Relaxed surfaces of W4Tc (P42/mmc)

Miller indices refer to the conventional cell with roughly a = 5.0 Å, c = 25.1 Å. A slab's termination, or an adsorbate's site, needn't be the most stable one. Unless it was free, the lattice is the bulk crystal's, which may come from another functional.

A (001) slab (8 Tc and 32 W atoms), relaxed in r2SCAN with the first 24 atoms held:
40
Lattice="5.0124 0 0 0 5.0124 0 0 0 38.5541" pbc="T T F"
W 2.506 1.254 12.372
Tc 0 2.506 12.366
W 2.506 3.758 12.372
W 0 0 13.63
W 2.506 0 14.889
W 1.25 2.506 14.889
W 3.762 2.506 14.889
W 0 0 16.149
W 2.506 1.254 17.406
Tc 0 2.506 17.413
W 2.506 3.758 17.406
W 0 0 18.653
Tc 2.506 0 19.901
W 1.254 2.506 19.91
W 3.759 2.506 19.91
W 0 0 21.155
W 2.506 1.254 22.4
Tc 0 2.506 22.409
W 2.506 3.759 22.4
W 0 0 23.656
Tc 2.506 0 24.896
W 1.254 2.506 24.903
W 3.758 2.506 24.903
W 0 0 26.16
Tc 0 2.506 7.529
W 2.506 1.25 7.599
W 2.506 3.762 7.599
W 0 0 8.398
Tc 2.506 0 9.914
W 1.247 2.506 9.917
W 3.765 2.506 9.917
W 0 0 11.064
W 0 2.506 27.396
W 2.506 1.251 27.452
W 2.506 3.762 27.452
W 0 0 28.693
W 1.252 2.506 29.893
W 3.761 2.506 29.893
Tc 2.506 0 30.016
W 0 0 31.054

A (001) slab (8 Tc and 32 W atoms), relaxed in r2SCAN with the first 24 atoms held:
40
Lattice="5.0124 0 0 0 5.0124 0 0 0 38.5607" pbc="T T F"
W 0 0 12.372
W 2.506 1.254 13.62
Tc 0 2.506 13.613
W 2.506 3.758 13.62
W 0 0 14.877
W 2.506 0 16.136
W 1.25 2.506 16.136
W 3.762 2.506 16.136
W 0 0 17.396
W 2.506 1.254 18.653
Tc 0 2.506 18.66
W 2.506 3.758 18.653
W 0 0 19.901
Tc 2.506 0 21.148
W 1.254 2.506 21.157
W 3.759 2.506 21.157
W 0 0 22.402
W 2.506 1.254 23.647
W 2.506 3.759 23.647
Tc 0 2.506 23.656
W 0 0 24.903
Tc 2.506 0 26.143
W 1.254 2.506 26.15
W 3.758 2.506 26.15
W 0 0 7.504
Tc 0 2.506 8.53
W 2.506 1.252 8.672
W 2.506 3.761 8.672
W 0 0 9.857
Tc 2.506 0 11.148
W 1.253 2.506 11.091
W 3.76 2.506 11.091
W 0 0 27.451
W 2.506 1.243 28.624
W 0 2.506 28.623
W 2.506 3.769 28.624
W 0 0 30.123
Tc 2.506 0 31.035
W 1.256 2.506 30.969
W 3.757 2.506 30.969

A (101) slab (24 Tc and 96 W atoms), relaxed in r2SCAN with the first 50 atoms held:
120
Lattice="5.0124 0 0 0 25.5576 0 0 0 29.4892" pbc="T T F"
W 0 5.161 11.795
W 2.506 11.549 11.797
W 1.254 19.16 12.039
W 3.759 19.16 12.039
W 2.506 1.239 12.289
W 0 7.613 12.285
Tc 2.506 8.83 12.528
Tc 0 21.608 12.528
W 0 10.069 12.776
W 2.506 16.473 12.779
W 1.25 24.083 13.023
W 3.762 24.083 13.023
W 2.506 6.136 13.268
W 0 12.539 13.27
Tc 0 1 13.518
Tc 2.506 13.779 13.518
W 0 14.995 13.762
W 2.506 21.369 13.758
W 1.254 3.448 14.008
W 3.759 3.448 14.008
W 2.506 11.059 14.249
W 0 17.448 14.252
Tc 0 5.899 14.498
Tc 2.506 18.677 14.498
W 2.506 0.748 14.745
W 0 19.9 14.743
W 1.254 8.345 14.987
W 3.758 8.345 14.987
W 2.506 15.981 15.237
W 0 22.356 15.234
W 0 10.813 15.481
W 2.506 23.592 15.481
W 2.506 5.644 15.725
W 0 24.827 15.728
W 1.254 13.281 15.975
W 3.758 13.281 15.975
W 0 1.725 16.219
W 2.506 20.878 16.217
Tc 2.506 2.948 16.464
Tc 0 15.727 16.464
W 0 4.178 16.71
W 2.506 10.566 16.712
W 1.254 18.177 16.954
W 3.759 18.177 16.954
W 2.506 0.256 17.204
W 0 6.63 17.2
Tc 2.506 7.847 17.444
Tc 0 20.625 17.444
W 0 9.086 17.691
W 2.506 15.49 17.694
W 0 8.558 7.72
Tc 2.506 9.719 7.808
Tc 0 22.626 7.844
W 0 11.003 8.026
W 2.506 17.431 8.011
W 1.256 25.023 8.34
W 3.756 25.023 8.34
W 2.506 7.116 8.389
W 0 13.492 8.548
Tc 2.506 14.773 8.664
Tc 0 1.948 8.753
W 2.506 22.353 8.81
W 0 15.971 8.902
W 2.506 12.054 9.118
W 1.26 4.415 9.243
W 3.752 4.415 9.243
W 0 18.371 9.397
Tc 0 6.792 9.475
Tc 2.506 19.665 9.489
W 2.506 1.76 9.636
W 0 20.849 9.804
W 1.258 9.305 10.135
W 3.755 9.305 10.135
W 2.506 16.952 10.319
W 0 23.304 10.366
W 0 11.759 10.574
W 2.506 24.578 10.618
W 2.506 6.67 10.804
W 0 0.247 10.866
W 1.258 14.248 11.063
W 3.754 14.248 11.063
W 0 2.698 11.322
W 2.506 21.848 11.261
Tc 2.506 3.917 11.566
Tc 0 16.688 11.559
W 1.258 23.095 17.984
W 3.755 23.095 17.984
W 2.506 5.109 18.204
W 0 11.538 18.167
Tc 0 0.027 18.423
Tc 2.506 12.772 18.379
W 0 14.029 18.668
W 2.506 20.394 18.71
W 1.252 2.471 18.891
W 3.76 2.471 18.891
W 0 16.517 19.096
W 2.506 10.061 19.182
Tc 2.506 17.661 19.316
Tc 0 5.002 19.503
W 2.506 25.309 19.666
W 1.264 7.389 19.846
W 3.749 7.389 19.846
W 0 18.997 19.77
W 0 21.465 20.115
W 2.506 14.889 20.319
W 0 9.794 20.485
W 2.506 4.651 20.626
W 2.506 22.599 20.557
W 0 23.913 20.62
W 1.256 12.258 20.727
W 3.757 12.258 20.727
W 0 0.785 21.072
W 2.506 19.788 21.063
Tc 0 14.757 21.188
Tc 2.506 2.034 21.296
W 0 3.268 21.311
W 2.506 9.592 21.51
W 1.264 17.191 21.59
W 3.749 17.191 21.59
W 2.506 24.988 22.002

A (102) slab (24 Tc and 96 W atoms), relaxed in r2SCAN with the first 47 atoms held:
120
Lattice="5.0124 0 0 0 26.992 0 0 0 28.7017" pbc="T T F"
W 2.506 2.784 11.791
W 1.254 0.007 12.029
W 3.759 0.007 12.029
W 0 6.742 12.024
Tc 0 13.495 12.026
W 0 20.237 12.024
W 2.506 24.21 12.262
W 2.506 21.407 12.492
W 2.506 18.604 12.721
Tc 0 2.327 12.957
W 0 9.081 12.96
W 1.254 15.815 12.954
W 3.759 15.815 12.954
W 0 22.577 12.96
W 2.506 13.038 13.192
Tc 2.506 10.254 13.429
W 2.506 7.447 13.653
W 1.254 4.643 13.884
W 3.758 4.643 13.884
W 0 11.406 13.89
Tc 0 18.133 13.881
W 0 24.902 13.89
W 2.506 1.854 14.117
Tc 2.506 26.06 14.353
W 2.506 23.278 14.591
W 0 0.232 14.819
W 0 6.98 14.819
W 0 13.728 14.819
W 1.25 20.476 14.819
W 3.762 20.476 14.819
W 2.506 17.674 15.047
Tc 2.506 14.893 15.284
W 2.506 12.107 15.52
W 0 2.554 15.748
W 0 16.05 15.748
W 1.254 9.317 15.754
W 3.758 9.317 15.754
Tc 0 22.819 15.756
W 2.506 6.514 15.985
Tc 2.506 3.706 16.208
W 2.506 0.923 16.445
W 0 4.88 16.678
Tc 0 11.633 16.68
W 0 18.376 16.678
W 1.254 25.138 16.683
W 3.759 25.138 16.683
W 2.506 22.348 16.916
W 1.261 1.756 7.638
W 3.752 1.756 7.638
Tc 0 15.374 7.614
W 0 21.908 7.618
W 2.506 26.105 7.685
W 2.506 23.295 7.807
W 2.506 20.534 8.088
W 0 24.282 8.297
Tc 0 4.084 8.479
W 0 10.834 8.52
W 2.506 14.865 8.501
W 1.259 17.656 8.494
W 3.753 17.656 8.494
Tc 2.506 12.115 8.796
W 2.506 9.351 9.017
Tc 0 19.939 9.144
W 0 26.667 9.108
W 0 13.212 9.202
W 2.506 3.79 9.302
W 1.261 6.463 9.373
W 3.752 6.463 9.373
Tc 2.506 0.924 9.803
W 2.506 25.136 9.921
W 0 8.815 10.065
W 0 2.009 10.227
W 0 15.552 10.177
W 1.259 22.336 10.169
W 3.754 22.336 10.169
W 2.506 19.583 10.391
Tc 2.506 16.749 10.647
W 2.506 13.972 10.829
W 0 4.374 11.102
W 1.257 11.184 11.108
W 3.755 11.184 11.108
W 0 17.904 11.143
Tc 0 24.664 11.082
W 2.506 8.428 11.317
Tc 2.506 5.575 11.575
W 2.506 19.549 17.118
W 2.506 16.695 17.381
Tc 0 0.489 17.602
W 0 7.24 17.576
W 1.258 13.953 17.589
W 3.755 13.953 17.589
W 0 20.745 17.613
W 2.506 11.14 17.852
Tc 2.506 8.375 18.02
W 2.506 5.535 18.325
W 1.255 2.796 18.52
W 3.757 2.796 18.52
Tc 0 16.337 18.64
W 0 23.082 18.572
W 0 9.585 18.722
W 2.506 26.987 18.762
Tc 2.506 24.169 19.077
W 1.262 18.63 19.321
W 3.751 18.63 19.321
W 2.506 21.425 19.264
W 0 11.989 19.431
W 0 25.449 19.412
W 0 5.186 19.575
W 2.506 15.748 19.667
Tc 2.506 13.02 19.899
W 2.506 10.222 20.099
W 0 14.342 20.141
W 1.256 7.499 20.211
W 3.757 7.499 20.211
Tc 0 20.917 20.18
W 0 0.747 20.362
W 2.506 4.568 20.631
Tc 2.506 1.872 20.818
W 2.506 26.26 21.001
W 0 3.128 21.083

A (103) slab (24 Tc and 96 W atoms), relaxed in r2SCAN with the first 44 atoms held:
120
Lattice="5.0124 0 0 0 29.2265 0 0 0 27.4261" pbc="T T F"
Tc 2.506 12.035 11.46
Tc 0 26.648 11.46
W 2.506 14.819 11.668
W 0 22.138 11.677
W 1.25 17.621 11.889
W 3.762 17.621 11.889
W 0 13.104 12.102
W 2.506 20.424 12.11
Tc 0 8.595 12.319
Tc 2.506 23.208 12.319
W 0 4.088 12.537
W 2.506 25.996 12.529
W 1.254 28.787 12.743
W 3.758 28.787 12.743
W 2.506 2.365 12.961
W 0 24.283 12.964
Tc 2.506 5.172 13.188
Tc 0 19.785 13.188
W 2.506 7.958 13.397
W 0 15.252 13.39
W 1.254 10.737 13.604
W 3.759 10.737 13.604
W 0 6.236 13.826
W 2.506 13.528 13.819
W 0 1.719 14.038
W 2.506 16.332 14.038
W 2.506 19.135 14.258
W 0 26.428 14.251
W 1.254 21.926 14.472
W 3.759 21.926 14.472
W 0 17.412 14.686
W 2.506 24.706 14.679
Tc 0 12.878 14.889
Tc 2.506 27.492 14.889
W 2.506 1.072 15.115
W 0 8.38 15.113
W 1.254 3.877 15.333
W 3.758 3.877 15.333
W 2.506 6.668 15.547
W 0 28.575 15.539
Tc 2.506 9.456 15.758
Tc 0 24.069 15.758
W 2.506 12.24 15.966
W 0 19.56 15.975
W 2.506 17.808 7.553
W 0 24.553 7.578
W 1.248 20.323 7.768
W 3.765 20.323 7.768
W 2.506 23.174 7.889
Tc 2.506 25.839 8.033
W 0 15.403 8.204
Tc 0 11.157 8.268
W 2.506 28.575 8.298
W 0 6.498 8.432
W 1.255 2.072 8.642
W 3.757 2.072 8.642
W 2.506 5.041 8.706
W 0 26.743 8.691
W 0 17.88 8.778
Tc 0 22.377 8.815
Tc 2.506 7.754 8.905
W 2.506 10.505 9.067
W 2.506 16.016 9.332
W 1.268 13.267 9.426
W 3.744 13.267 9.426
W 0 8.743 9.494
W 0 4.265 9.64
W 2.506 18.913 9.788
W 0 29.007 9.775
W 2.506 21.798 9.995
W 1.257 24.535 10.201
W 3.755 24.535 10.201
W 0 19.969 10.383
W 2.506 27.341 10.388
Tc 0 15.512 10.627
Tc 2.506 0.856 10.659
W 2.506 3.695 10.812
W 0 10.904 10.814
W 1.256 6.455 11.054
W 3.756 6.455 11.054
W 2.506 9.254 11.22
W 0 1.902 11.283
W 1.256 15.026 16.171
W 3.757 15.026 16.171
W 0 10.563 16.398
W 2.506 17.794 16.394
Tc 0 6.016 16.611
Tc 2.506 20.63 16.602
W 0 1.534 16.831
W 2.506 23.392 16.856
W 1.258 26.188 17.025
W 3.755 26.188 17.025
W 0 21.744 17.269
W 2.506 28.956 17.255
Tc 2.506 2.586 17.41
Tc 0 17.217 17.579
W 2.506 5.373 17.746
W 0 12.729 17.731
W 1.255 8.212 17.839
W 3.758 8.212 17.839
W 2.506 10.952 18.135
W 0 3.677 18.302
W 2.506 13.725 18.371
W 0 28.359 18.414
W 2.506 16.489 18.513
W 1.262 19.378 18.592
W 3.75 19.378 18.592
W 0 23.909 18.588
W 0 15.023 18.754
Tc 0 10.318 18.953
W 2.506 22.152 19.022
W 0 6.079 19.231
Tc 2.506 24.872 19.18
W 1.251 1.27 19.449
W 3.761 1.27 19.449
W 2.506 27.578 19.363
W 2.506 3.801 19.655
W 0 26.145 19.66
Tc 2.506 6.724 19.812
Tc 0 21.474 19.808

A (110) slab (24 Tc and 96 W atoms), relaxed in r2SCAN with the first 40 atoms held:
120
Lattice="7.0887 0 0 0 25.0613 0 0 0 24.4889" pbc="T T F"
W 5.316 0 10.914
Tc 1.772 2.524 10.914
Tc 5.316 5.011 10.914
Tc 1.772 7.519 10.914
Tc 5.316 10.007 10.914
W 1.772 12.531 10.914
Tc 5.316 15.054 10.914
Tc 1.772 17.542 10.914
Tc 5.316 20.05 10.914
Tc 1.772 22.538 10.914
W 2.656 0 11.798
W 4.43 2.517 11.801
W 2.659 5.02 11.801
W 4.43 7.51 11.801
W 2.659 10.014 11.801
W 4.432 12.531 11.798
W 2.659 15.048 11.801
W 4.43 17.551 11.801
W 2.659 20.041 11.801
W 4.43 22.544 11.801
W 0 1.26 12.686
W 0 3.764 12.686
W 0 6.265 12.686
W 0 8.766 12.686
W 0 11.271 12.686
W 0 13.79 12.686
W 0 16.295 12.686
W 0 18.796 12.686
W 0 21.297 12.686
W 0 23.802 12.686
W 4.432 0 13.575
W 2.659 2.517 13.572
W 4.43 5.02 13.572
W 2.659 7.51 13.572
W 4.43 10.014 13.572
W 2.656 12.531 13.575
W 4.43 15.048 13.572
W 2.659 17.551 13.572
W 4.43 20.041 13.572
W 2.659 22.544 13.572
W 1.494 0 7.548
W 5.595 12.531 7.548
Tc 5.579 2.539 7.58
Tc 1.551 5.031 7.596
Tc 5.538 7.499 7.596
Tc 1.509 9.991 7.58
Tc 1.509 15.07 7.58
Tc 5.538 17.562 7.596
Tc 1.551 20.03 7.596
Tc 5.579 22.522 7.58
W 5.984 0 8.229
W 1.032 2.515 8.237
W 6.074 5.017 8.239
W 1.015 7.514 8.239
W 6.057 10.016 8.237
W 1.105 12.531 8.229
W 6.057 15.046 8.237
W 1.015 17.547 8.239
W 6.074 20.045 8.239
W 1.032 22.546 8.237
W 3.515 1.251 9.175
W 3.558 3.765 9.194
W 3.544 6.265 9.202
W 3.531 8.765 9.194
W 3.574 11.279 9.175
W 3.574 13.782 9.175
W 3.531 16.296 9.194
W 3.544 18.796 9.202
W 3.558 21.296 9.194
W 3.515 23.81 9.175
W 0.867 0 9.987
W 6.238 2.513 9.992
W 0.846 5.019 9.999
W 6.242 7.512 9.999
W 0.851 10.017 9.992
W 6.222 12.531 9.987
W 0.851 15.044 9.992
W 6.242 17.55 9.999
W 0.846 20.042 9.999
W 6.238 22.548 9.992
W 1.756 0 14.438
Tc 5.335 2.493 14.408
Tc 1.723 5.052 14.404
Tc 5.366 7.479 14.404
Tc 1.754 10.037 14.408
W 5.332 12.531 14.438
Tc 1.754 15.024 14.408
Tc 5.366 17.582 14.404
Tc 1.723 20.009 14.404
Tc 5.335 22.568 14.408
W 6.191 0 15.522
W 0.919 2.528 15.501
W 6.158 4.946 15.521
W 0.93 7.584 15.521
W 6.17 10.002 15.501
W 0.897 12.531 15.522
W 6.17 15.059 15.501
W 0.93 17.477 15.521
W 6.158 20.115 15.521
W 0.919 22.533 15.501
W 3.557 1.261 16.094
W 3.48 3.767 16.051
W 3.544 6.265 16.145
W 3.609 8.764 16.051
W 3.531 11.27 16.094
W 3.531 13.792 16.094
W 3.609 16.297 16.051
W 3.544 18.796 16.145
W 3.48 21.295 16.051
W 3.557 23.8 16.094
W 5.874 2.335 16.844
W 1.215 10.195 16.844
W 1.215 14.866 16.844
W 5.874 22.726 16.844
W 1.207 0 16.895
W 1.197 5.299 16.855
W 5.892 7.231 16.855
W 5.882 12.531 16.895
W 5.892 17.83 16.855
W 1.197 19.762 16.855

A (105) slab (24 Tc and 96 W atoms), relaxed in r2SCAN with the first 40 atoms held:
120
Lattice="5.0124 0 0 0 35.4427 0 0 0 24.5073" pbc="T T F"
W 0 -0.001 10.927
Tc 2.506 3.556 10.939
Tc 0 7.087 10.926
Tc 2.506 10.633 10.927
Tc 0 14.164 10.914
W 2.506 17.721 10.927
Tc 0 21.277 10.939
Tc 2.506 24.809 10.926
Tc 0 28.354 10.927
Tc 2.506 31.885 10.914
W 0 4.433 11.816
W 2.506 6.208 11.818
W 0 11.515 11.809
W 2.506 13.283 11.804
W 0 18.611 11.817
W 2.506 20.387 11.82
W 0 25.695 11.813
W 2.506 27.462 11.807
W 0 32.779 11.808
W 2.506 34.554 11.815
W 1.254 1.779 12.706
W 3.758 1.779 12.706
W 1.254 8.854 12.693
W 3.759 8.854 12.693
W 1.25 15.948 12.699
W 3.762 15.948 12.699
W 1.254 23.043 12.704
W 3.759 23.043 12.704
W 1.254 30.118 12.691
W 3.758 30.118 12.691
W 2.506 4.435 13.591
W 0 6.202 13.585
W 2.506 11.51 13.578
W 0 13.286 13.58
W 2.506 18.614 13.593
W 0 20.382 13.588
W 2.506 25.689 13.579
W 0 27.464 13.581
W 2.506 32.786 13.583
W 0 34.561 13.589
Tc 2.506 0.304 7.6
W 0 3.303 7.576
Tc 2.506 7.307 7.604
Tc 0 10.419 7.603
Tc 2.506 14.38 7.607
Tc 0 17.464 7.577
W 2.506 21.536 7.563
Tc 0 24.547 7.619
Tc 2.506 28.557 7.598
Tc 0 31.647 7.59
W 2.506 2.852 8.241
W 2.506 16.984 8.246
W 0 21.977 8.241
W 2.506 31.111 8.25
W 0 0.663 8.256
W 0 7.864 8.253
W 2.506 9.859 8.258
W 0 14.943 8.253
W 2.506 24.122 8.266
W 0 29.107 8.251
W 1.247 5.32 9.205
W 3.765 5.32 9.205
W 1.253 12.395 9.203
W 3.76 12.395 9.203
W 1.262 19.507 9.194
W 3.751 19.507 9.194
W 1.252 26.586 9.212
W 3.76 26.586 9.212
W 1.254 33.651 9.193
W 3.758 33.651 9.193
W 2.506 0.933 10.009
W 0 2.652 10.003
W 2.506 8.007 10.013
W 0 9.703 10.011
W 2.506 15.072 9.995
W 0 16.798 10.006
W 2.506 22.193 10.011
W 0 23.887 10.013
W 2.506 29.267 10.008
W 0 30.967 10.006
Tc 2.506 0.036 14.433
Tc 0 3.513 14.424
Tc 2.506 7.131 14.418
Tc 0 10.596 14.419
W 2.506 14.193 14.441
Tc 0 17.677 14.433
Tc 2.506 21.314 14.421
Tc 0 24.77 14.415
Tc 2.506 28.396 14.418
W 0 31.863 14.442
W 0 7.934 15.534
W 2.506 9.794 15.54
W 2.506 16.878 15.539
W 2.506 23.978 15.549
W 0 29.183 15.537
W 0 0.842 15.551
W 2.506 2.715 15.551
W 0 14.99 15.586
W 0 22.095 15.558
W 2.506 31.078 15.594
W 1.253 5.326 16.078
W 3.759 5.326 16.078
W 1.256 12.393 16.096
W 3.757 12.393 16.096
W 1.251 19.487 16.085
W 3.762 19.487 16.085
W 1.256 26.588 16.077
W 3.757 26.588 16.077
W 1.25 33.672 16.098
W 3.762 33.672 16.098
W 2.506 0.579 16.849
W 0 2.979 16.846
W 2.506 7.669 16.847
W 2.506 21.832 16.84
W 0 24.242 16.832
W 0 10.052 16.852
W 2.506 14.782 16.902
W 0 17.139 16.86
W 2.506 28.928 16.853
W 0 31.282 16.901

A (111) slab (24 Tc and 96 W atoms), relaxed in r2SCAN with the first 44 atoms held:
120
Lattice="7.0887 0 0 3.5443 25.3107 0 0 0 25.0973" pbc="T T F"
W 4.43 1.623 10.709
W 7.974 14.279 10.707
W 3.544 20.591 10.706
Tc 5.316 9.164 10.879
W 2.659 4.102 11.059
W 6.203 16.758 11.058
W 3.544 23.071 11.056
W 1.772 11.663 11.233
W 7.089 0.255 11.409
W 4.43 6.568 11.407
W 7.974 19.223 11.407
Tc 5.316 14.161 11.586
W 7.089 2.734 11.76
W 2.659 9.046 11.758
W 6.203 21.702 11.757
Tc 8.861 16.625 11.935
W 7.089 5.211 12.11
W 4.432 11.539 12.108
W 7.977 24.194 12.112
Tc 5.316 19.108 12.286
W 2.659 1.375 12.462
W 7.089 7.687 12.46
W 2.659 14.031 12.463
Tc 8.861 21.571 12.634
W 4.43 3.854 12.813
W 7.089 10.167 12.811
W 4.43 16.509 12.813
W 5.316 24.07 12.988
W 2.659 6.32 13.162
W 7.089 12.662 13.164
W 2.659 18.975 13.162
Tc 5.316 1.258 13.341
W 4.43 8.798 13.512
W 7.089 15.142 13.515
W 4.43 21.454 13.513
Tc 1.772 3.721 13.689
W 2.656 11.29 13.867
W 7.089 17.618 13.865
W 9.745 23.946 13.863
Tc 5.316 6.204 14.04
W 0.885 1.127 14.218
W 4.43 13.783 14.217
W 7.089 20.095 14.215
Tc 1.772 8.668 14.389
Tc 1.523 9.632 7.612
W 5.851 4.829 7.875
W 5.546 12.144 7.915
W 3.09 17.139 7.914
W 7.017 23.391 7.872
W 1.177 7.151 8.045
W 3.505 0.621 8.095
W 4.001 19.712 8.173
W 6.012 9.636 8.277
Tc 8.759 14.679 8.265
W 3.602 3.102 8.445
W 9.979 22.281 8.419
Tc 5.495 17.148 8.474
W 8.189 12.099 8.563
W 3.442 5.625 8.735
W 4.367 24.786 8.656
Tc 8.746 19.597 8.766
W 6.137 14.566 8.943
W 6.29 1.93 8.974
W 3.571 8.125 9.064
Tc 5.36 22.054 9.075
W 0.858 4.389 9.262
W 3.543 10.621 9.327
W 8.021 17.01 9.303
W 8.902 24.592 9.387
W 6.173 6.887 9.506
Tc 1.734 1.771 9.72
W 3.562 13.108 9.684
W 6.151 19.458 9.666
W 7.911 9.343 9.991
W 3.583 15.597 10.037
W 8.014 21.939 9.99
Tc 5.345 4.256 10.229
W 6.233 11.817 10.311
W 3.53 18.09 10.434
W 6.173 24.434 10.371
Tc 1.735 6.718 10.571
W 7.12 22.603 14.528
W 6.243 3.577 14.601
W 2.603 16.26 14.572
W 5.353 11.155 14.755
W 7.118 25.091 14.848
W 7.909 6.026 14.932
W 4.465 18.748 14.897
Tc 8.847 13.635 15.041
W 3.512 2.279 15.247
W 9.702 21.221 15.266
W 6.177 8.488 15.427
W 3.525 4.759 15.583
Tc 5.35 16.119 15.553
W 4.494 23.723 15.611
W 8.005 11.005 15.812
W 3.609 7.223 15.874
Tc 8.831 18.576 15.879
W 6.161 0.866 15.98
W 6.237 13.501 16.007
W 3.473 9.714 16.206
Tc 5.281 21.13 16.199
W 1.003 3.3 16.332
W 7.875 15.933 16.302
W 3.607 12.228 16.528
W 6.039 5.735 16.628
W 6.294 18.406 16.565
W 9.017 23.534 16.582
Tc 1.612 0.734 16.805
W 3.531 14.768 16.821
W 7.75 20.882 16.828
W 1.165 8.224 16.885
Tc 5.421 3.201 16.987
W 5.925 10.484 17.142
W 3.524 17.249 17.144
W 6.6 23.451 17.126
Tc 1.55 5.723 17.312
W 4.021 0.68 17.375
W 8.38 13.156 17.405
W 3.59 19.799 17.353
